Relaxed structures: Pnma SrRuO3(010) on Fm-3m Fe3Al(100)

1 cell of SrRuO3(010) on 2 of Fe3Al(100), with [001] along [001]; the film is strained by +4.0% and +3.4% in the plane and −4.1% along its normal. The learned potential PET-MAD placed the film on the substrate, for up to three pairs of terminations. DFT then relaxed up to 6 Å on each side of the interface, with the rest of the substrate held and the rest of the film rigid, and the same atoms of each slab alone.

The strained slab of Pnma SrRuO3(010) alone (18 O, 6 Ru and 6 Sr atoms), relaxed in r2SCAN+rVV10:
30
Lattice="4.0691 4.0691 0 -4.0691 4.0691 0 0 0 23.04" pbc="T T F"
O 2.158 3.903 6.663
O 0.152 5.969 6.662
Ru 0.045 4.09 6.913
Ru -0.034 8.08 6.913
O 0.001 1.895 7.088
O -1.907 4.057 7.088
Sr -2.008 2.041 8.655
Sr -2.054 6.065 8.656
O 0.524 4.134 8.758
O -0.077 7.6 8.758
O -0.073 1.92 10.404
O -1.933 4.13 10.405
Ru 0.08 3.967 10.652
Ru 0.089 8.046 10.652
O 2.144 3.808 10.914
O 0.248 5.981 10.914
O -0.147 3.754 12.569
O -3.767 4.203 12.569
Sr -1.838 5.921 12.569
Sr 2.204 5.894 12.569
O 2.128 3.727 14.235
O 0.33 5.998 14.235
Ru 0.092 3.964 14.452
Ru 0.092 8.033 14.452
O -0.145 1.93 14.668
O -1.943 4.201 14.668
Sr -2.02 2.034 16.334
O 0.332 4.174 16.334
Sr -2.047 6.076 16.334
O -0.118 7.793 16.334

The interface (8 Al, 24 Fe, 18 O, 6 Ru and 6 Sr atoms), relaxed in r2SCAN+rVV10:
62
Lattice="4.0691 4.0691 0 -4.0691 4.0691 0 0 0 34.56" pbc="T T F"
Fe 0 2.035 6.607
Fe -2.035 4.069 6.607
Fe 2.035 4.069 6.607
Fe 0 6.104 6.607
Al 0 0 8.046
Fe -2.035 2.035 8.046
Fe 2.035 2.035 8.046
Al 0 4.069 8.046
Fe 0 2.035 9.484
Fe -2.035 4.069 9.484
Fe 2.035 4.069 9.484
Fe 0 6.104 9.484
Fe 0 0 10.923
Al -2.035 2.035 10.923
Al 2.035 2.035 10.923
Fe 0 4.069 10.923
Fe 0.005 2.027 12.374
Fe -2.032 4.068 12.387
Fe 2.039 4.06 12.372
Fe -0.002 6.098 12.374
Al 0.019 4.059 13.841
Fe -2.03 6.096 13.823
Fe 2.039 6.087 13.804
Al -0.009 8.128 13.844
Fe -2.032 4.023 15.209
Fe -0.022 2.012 15.323
Fe 2.047 4.072 15.26
Fe 0.039 6.096 15.324
Fe 0.051 4.044 16.612
Fe 4.029 4.043 16.701
Al -2.022 6.017 16.67
Al -2.018 2.091 16.846
Ru 0.034 2.014 18.417
O 0.292 4.029 18.417
O -2.01 5.783 18.416
Ru 0.011 6.061 18.413
O 3.871 4.03 18.571
O -2.011 2.202 18.67
O 0.365 2.135 20.387
Sr -2.072 4.108 20.377
Sr 1.994 4.076 20.375
O -0.177 5.777 20.386
O -1.994 2.126 22.072
O 3.955 4.009 22.069
Ru 0.026 1.97 22.293
Ru 0.049 6.056 22.291
O 0.198 3.999 22.529
O -1.983 5.888 22.553
O -0.204 1.769 24.226
Sr -1.895 3.936 24.226
Sr 2.148 3.909 24.226
O 0.245 6.288 24.226
O 0.273 4.013 25.892
O -1.998 5.811 25.892
Ru 0.035 1.979 26.108
Ru 0.035 6.048 26.108
O -2 2.216 26.325
O 3.867 4.014 26.325
O 0.275 2.189 27.991
Sr -2.103 4.091 27.991
Sr 1.993 4.118 27.991
O -0.174 5.809 27.991
